Relaxed structures: Pm-3n V3Ge(100) on Fm-3m TiC(100)

2 cells of V3Ge(100) on 5 of TiC(100), with [01-1] along [01-3]; the film is strained by +2.3% and +2.3% in the plane and −1.6% along its normal. The learned potential PET-MAD placed the film on the substrate, for up to three pairs of terminations. DFT then relaxed up to 6 Å on each side of the interface, with the rest of the substrate held and the rest of the film rigid, and the same atoms of each slab alone.

The interface (30 C, 10 Ge, 30 Ti and 30 V atoms), relaxed in r2SCAN+rVV10:
100
Lattice="3.0589 6.1178 0 -6.1178 3.0589 0 0 0 38.4" pbc="T T F"
C -0.001 0 7.647
C -3.06 3.059 7.647
C -0.001 3.059 7.647
C -3.06 6.118 7.647
C -0.001 6.118 7.647
Ti -1.531 1.53 7.748
Ti -4.59 4.589 7.748
Ti -1.531 4.589 7.748
Ti 1.528 4.589 7.748
Ti -1.531 7.648 7.748
Ti -0.001 0.002 9.837
C -1.531 1.529 9.821
Ti -3.06 3.061 9.837
Ti -0.001 3.061 9.837
C -4.59 4.588 9.821
C -1.531 4.588 9.821
C 1.528 4.588 9.821
Ti -3.06 6.12 9.837
Ti -0.001 6.12 9.837
C -1.531 7.647 9.821
Ti -1.531 1.532 11.982
C -3.059 3.058 11.974
C 0 3.058 11.974
Ti -4.589 4.591 11.982
Ti -1.531 4.591 11.982
Ti 1.528 4.591 11.982
C -3.059 6.117 11.974
C 0 6.117 11.974
C 3.059 6.117 11.974
Ti -1.53 7.65 11.982
Ti -0.009 0.019 14.121
Ti -3.053 3.072 14.122
Ti -0.006 3.058 14.137
C -4.591 4.592 14.147
C -1.537 4.584 14.145
C 1.522 4.594 14.144
Ti -3.072 6.101 14.114
Ti 0.009 6.109 14.109
C -1.527 1.531 14.162
C -1.528 7.651 14.154
Ti 1.545 4.595 16.249
Ti -1.52 7.654 16.164
Ti -1.534 1.542 16.292
C -0.019 3.056 16.338
Ti -4.611 4.569 16.294
Ti -1.55 4.591 16.279
C -3.06 6.136 16.268
C -0.01 6.136 16.301
C -3.039 9.165 16.332
C -3.074 3.043 16.356
Ti -3.117 6.147 18.285
Ti 0.023 6.066 18.323
Ti -0.028 3.123 18.412
C 1.536 4.604 18.433
Ti -3.017 9.155 18.438
Ti -3.044 3.083 18.473
C -4.588 4.64 18.535
C -1.558 4.644 18.491
C -1.521 1.483 18.685
C -1.533 7.505 19.241
V -1.879 5.565 20.391
Ge 1.798 4.66 20.459
V -4.489 4.934 20.495
V -0.763 1.357 20.622
V 0.06 6.95 20.677
Ge -2.585 3.272 20.967
V -1.894 8.478 21.21
V -0.278 3.926 21.705
V 1.62 5.861 22.808
V -3.743 6.612 22.759
Ge 0.483 1.628 22.86
Ge -1.086 6.247 22.864
V -2.202 1.964 22.974
V -2.969 4.429 23.03
V -0.303 3.937 24.028
V -1.833 8.526 23.988
Ge 2.006 4.696 25.149
V -0.707 1.202 25.169
Ge -2.61 3.157 25.235
V -4.485 5.12 25.161
V -2.26 5.844 25.159
V 0.125 6.61 25.171
V -0.303 3.931 26.322
V -1.833 8.519 26.322
Ge 0.462 1.637 27.416
Ge -1.067 6.225 27.416
V -2.206 1.99 27.505
V -2.989 4.343 27.503
V 1.599 5.872 27.503
V -3.735 6.578 27.505
V -0.304 3.935 28.757
V -1.834 8.523 28.757
V -0.676 1.26 29.686
V -4.52 5.077 29.688
V -2.205 5.848 29.686
V 0.068 6.606 29.688
Ge -2.599 3.168 29.938
Ge 1.99 4.697 29.938
V -0.304 3.933 30.805
V -1.834 8.522 30.805

The strained slab of Pm-3n V3Ge(100) alone (10 Ge and 30 V atoms), relaxed in r2SCAN+rVV10:
40
Lattice="3.0589 6.1178 0 -6.1178 3.0589 0 0 0 24" pbc="T T F"
Ge -2.622 3.18 6.817
Ge 1.967 4.71 6.817
V -2.004 5.935 6.942
V -0.18 6.543 6.943
V -0.721 1.264 7.043
V -4.524 5.095 7.044
V -4.957 2.538 7.836
V -0.287 3.822 7.836
V -2.231 2.005 9.169
V -3.013 4.354 9.169
V 1.574 5.883 9.169
V -3.759 6.593 9.169
Ge 0.437 1.65 9.264
Ge -1.092 6.238 9.282
V -0.32 3.919 10.334
V -1.866 8.557 10.333
V -0.752 1.253 11.507
Ge -2.622 3.178 11.493
Ge 1.966 4.708 11.493
V -4.493 5.104 11.508
V -2.286 5.839 11.505
V 0.101 6.635 11.505
V -0.329 3.944 12.645
V -1.858 8.532 12.645
Ge 0.437 1.649 13.739
Ge -1.093 6.238 13.739
V -2.231 2.003 13.829
V -3.014 4.356 13.826
V 1.574 5.885 13.826
V -3.761 6.591 13.829
V -0.33 3.948 15.08
V -1.859 8.536 15.08
V -0.701 1.273 16.01
V -4.546 5.09 16.012
V -2.231 5.861 16.01
V 0.043 6.619 16.012
Ge -2.624 3.181 16.262
Ge 1.964 4.71 16.262
V -0.33 3.946 17.128
V -1.859 8.535 17.128

The interface (30 C, 10 Ge, 30 Ti and 30 V atoms), relaxed in r2SCAN+rVV10:
100
Lattice="3.0589 6.1178 0 -6.1178 3.0589 0 0 0 35.84" pbc="T T F"
C -0.001 0 6.515
C -3.06 3.059 6.515
C -0.001 3.059 6.515
C -3.06 6.118 6.515
C -0.001 6.118 6.515
Ti -1.531 1.53 6.616
Ti -4.59 4.589 6.616
Ti -1.531 4.589 6.616
Ti 1.528 4.589 6.616
Ti -1.531 7.648 6.616
Ti -0.001 0.002 8.705
C -1.531 1.529 8.688
Ti -3.06 3.061 8.705
Ti -0.001 3.061 8.705
C -4.59 4.588 8.688
C -1.531 4.588 8.688
C 1.528 4.588 8.688
Ti -3.06 6.12 8.705
Ti -0.001 6.12 8.705
C -1.531 7.647 8.688
Ti -1.531 1.532 10.849
C -3.059 3.058 10.841
C 0 3.058 10.841
Ti -4.589 4.591 10.849
Ti -1.531 4.591 10.849
Ti 1.528 4.591 10.849
C -3.059 6.117 10.841
C 0 6.117 10.841
C 3.059 6.117 10.841
Ti -1.53 7.65 10.849
C -1.533 1.531 13.018
Ti -3.056 3.056 12.992
Ti -0.004 3.063 12.992
C -4.589 4.589 13.014
C -1.527 4.589 13.018
C 1.53 4.591 13.007
Ti -3.057 6.121 12.995
Ti -0.001 6.119 13.002
Ti 3.056 6.116 12.995
C -1.531 7.646 13.007
Ti -1.54 1.53 15.139
Ti -4.589 4.589 15.117
Ti -1.52 4.589 15.139
Ti 1.528 4.601 15.131
Ti -1.529 7.635 15.131
C -3.05 3.059 15.17
C -0.01 3.06 15.17
C -3.045 6.116 15.178
C -0.001 6.118 15.206
C 3.044 6.121 15.178
Ti -0.007 3.026 17.216
Ti -3.053 3.093 17.216
Ti -0.014 0.046 17.253
C -4.589 4.589 17.29
C 1.529 4.572 17.295
Ti -3.046 6.072 17.253
Ti 0 6.118 17.324
C -1.53 7.665 17.295
C -1.505 1.554 17.491
C -1.555 4.565 17.49
V 1.435 4.268 19.176
V -1.435 7.969 19.176
V -1.333 1.885 19.636
V -1.726 4.232 19.637
Ge -4.588 4.589 20.021
Ge 0 6.118 20.233
V 2.703 5.866 20.435
V -2.704 6.369 20.435
V -3.824 2.326 21.315
V 0.766 3.793 21.315
Ge -1.529 3.059 22.332
V 0.392 1.184 22.498
V -3.45 4.934 22.497
V -1.165 5.757 22.498
V 1.166 6.479 22.497
Ge -3.058 7.647 22.607
V -3.785 2.308 23.599
V 0.726 3.809 23.599
V -1.139 1.894 24.816
V -1.916 4.224 24.816
Ge -4.585 4.589 24.815
V 2.673 5.753 24.816
Ge 0.004 6.119 24.815
V -2.669 6.483 24.816
V -3.825 2.295 25.991
V 0.763 3.824 25.991
V 0.361 1.141 27.132
Ge -1.531 3.058 27.06
V -3.421 4.978 27.142
V -1.169 5.729 27.132
V 1.167 6.508 27.142
Ge -3.061 7.646 27.06
V -3.828 2.298 28.428
V 0.761 3.828 28.428
V -1.206 2.048 29.361
V -1.878 4.073 29.355
Ge -4.597 4.591 29.434
V 2.71 5.602 29.355
Ge -0.009 6.12 29.434
V -2.735 6.636 29.361

The strained slab of Pm-3n V3Ge(100) alone (10 Ge and 30 V atoms), relaxed in r2SCAN+rVV10:
40
Lattice="3.0589 6.1178 0 -6.1178 3.0589 0 0 0 24" pbc="T T F"
V 1.266 3.984 6.802
V -1.26 8.242 6.802
Ge -4.586 4.583 7.791
Ge 0.002 6.113 7.791
V -1.153 1.935 7.983
V -1.899 4.173 7.984
V 2.682 5.722 8.009
V -2.677 6.505 8.008
V -3.772 2.306 8.904
V 0.72 3.803 8.904
V 0.348 1.138 10.191
V -3.4 4.969 10.192
V -1.177 5.711 10.192
V 1.183 6.515 10.192
Ge -1.526 3.054 10.251
Ge -3.056 7.642 10.265
V -3.831 2.286 11.373
V 0.777 3.822 11.373
V -1.137 1.89 12.515
V -1.914 4.219 12.515
Ge -4.582 4.585 12.514
V 2.675 5.748 12.515
Ge 0.006 6.114 12.514
V -2.667 6.478 12.515
V -3.823 2.29 13.69
V 0.765 3.82 13.69
V 0.363 1.136 14.831
Ge -1.529 3.053 14.759
V -3.419 4.973 14.841
V -1.166 5.724 14.831
V 1.17 6.503 14.841
Ge -3.058 7.641 14.759
V -3.826 2.293 16.127
V 0.763 3.823 16.127
V -1.203 2.043 17.06
V -1.876 4.068 17.055
Ge -4.595 4.586 17.133
V 2.712 5.598 17.055
Ge -0.006 6.116 17.133
V -2.733 6.631 17.06
